Relaxed point defects in Sr4BiLiTe3 (P-3m1)

Each is one defect in a periodic cell, named by the atoms that it adds and removes. Nearby atoms may have rearranged, and its site needn't be the most stable one. Unless it was free, the lattice is the bulk crystal's, which may come from another functional.

One Te vacancy (Bi14Li14Sr56Te41), relaxed in r2SCAN+rVV10:
125
Lattice="11.9191 4.1289 0 -9.5353 8.2578 0 0 0 31.5214" pbc="T T T"
Sr -2.387 4.133 0.009
Sr 2.383 4.134 0.01
Sr 7.157 4.129 0.009
Sr -4.763 8.256 0.01
Sr 0 8.258 0.012
Sr 4.765 8.253 0.009
Sr 2.38 12.384 0.01
Li 2.384 1.376 2.159
Bi 0.001 2.753 2.171
Bi 4.767 2.751 2.171
Li -4.769 5.51 2.178
Li 0 5.506 2.18
Li 4.764 5.502 2.178
Li 9.54 5.504 2.178
Bi -7.153 6.882 2.171
Bi -2.39 6.886 2.184
Bi 2.383 6.874 2.184
Bi 7.151 6.881 2.172
Li -2.383 9.633 2.18
Li 2.383 9.634 2.18
Bi 0.007 11.014 2.184
Sr -2.387 4.135 4.35
Sr 7.158 4.129 4.35
Sr 4.764 8.252 4.35
Sr 0.054 0.032 4.376
Sr 2.384 4.066 4.376
Sr -4.822 8.289 4.376
Sr 0 8.258 4.352
Te -4.774 5.514 6.23
Te 0.008 5.497 6.231
Te 4.764 5.495 6.23
Te 9.546 5.507 6.23
Te -2.394 9.631 6.231
Te 2.387 9.645 6.231
Sr 0.032 2.735 8.108
Sr 4.736 2.734 8.108
Sr -7.152 6.918 8.108
Sr -2.381 6.876 8.133
Sr 2.387 6.887 8.133
Sr 7.151 6.881 8.131
Sr -0.006 11.01 8.133
Te 0.004 0.003 10.026
Te -2.368 4.118 10.021
Te 2.385 4.124 10.026
Te 7.134 4.121 10.021
Te -4.772 8.26 10.026
Te 0 8.258 10.035
Te 4.77 8.277 10.021
Sr 2.384 1.376 11.943
Sr -4.763 5.502 11.932
Sr -0.001 5.502 11.938
Sr 4.768 5.511 11.932
Sr 9.531 5.503 11.932
Sr -2.386 9.637 11.938
Sr 2.387 9.635 11.938
Te -0.002 2.75 13.843
Te 4.767 2.756 13.843
Te -7.148 6.881 13.843
Te -2.384 6.882 13.841
Te 2.384 6.881 13.841
Te 7.151 6.881 13.84
Te 0 11.011 13.841
Sr 0 8.258 15.75
Sr 0 -0.001 15.751
Sr -2.385 4.129 15.751
Sr 2.383 4.129 15.751
Sr 7.152 4.13 15.751
Sr -4.767 8.258 15.751
Sr 4.768 8.257 15.751
Te 2.384 1.376 17.657
Te -4.768 5.505 17.657
Te 0 5.505 17.657
Te 4.768 5.505 17.657
Te 9.535 5.505 17.657
Te -2.383 9.634 17.657
Te 2.384 9.634 17.657
Sr 0 2.753 19.566
Sr 4.768 2.753 19.566
Sr -7.151 6.881 19.566
Sr -2.384 6.882 19.566
Sr 2.384 6.881 19.566
Sr 7.151 6.881 19.566
Sr 0 11.01 19.566
Te 0 0 21.472
Te -2.384 4.129 21.472
Te 2.384 4.129 21.472
Te 7.151 4.129 21.472
Te -4.767 8.258 21.472
Te 0 8.258 21.473
Te 4.768 8.258 21.472
Sr 2.384 1.376 23.379
Sr -4.767 5.505 23.38
Sr 0 5.505 23.38
Sr 4.767 5.505 23.38
Sr 9.535 5.505 23.38
Sr -2.384 9.634 23.38
Sr 2.384 9.634 23.38
Te 0.001 2.752 25.286
Te 4.767 2.752 25.286
Te -7.151 6.882 25.286
Te -2.384 6.882 25.288
Te 2.384 6.881 25.288
Te 7.151 6.881 25.287
Te 0 11.011 25.288
Sr 0.002 0.001 27.178
Sr -2.383 4.128 27.177
Sr 2.384 4.127 27.178
Sr 7.15 4.128 27.177
Sr -4.769 8.259 27.178
Sr 0 8.258 27.176
Sr 4.768 8.259 27.177
Bi 2.384 1.376 29.37
Li 0 2.753 29.382
Li 4.768 2.753 29.382
Bi -4.768 5.505 29.365
Bi -0.001 5.506 29.365
Bi 4.768 5.505 29.365
Bi 9.535 5.505 29.365
Li -7.152 6.881 29.382
Li -2.384 6.882 29.37
Li 2.383 6.881 29.37
Li 7.151 6.881 29.372
Bi -2.383 9.634 29.365
Bi 2.383 9.633 29.365
Li 0 11.01 29.37
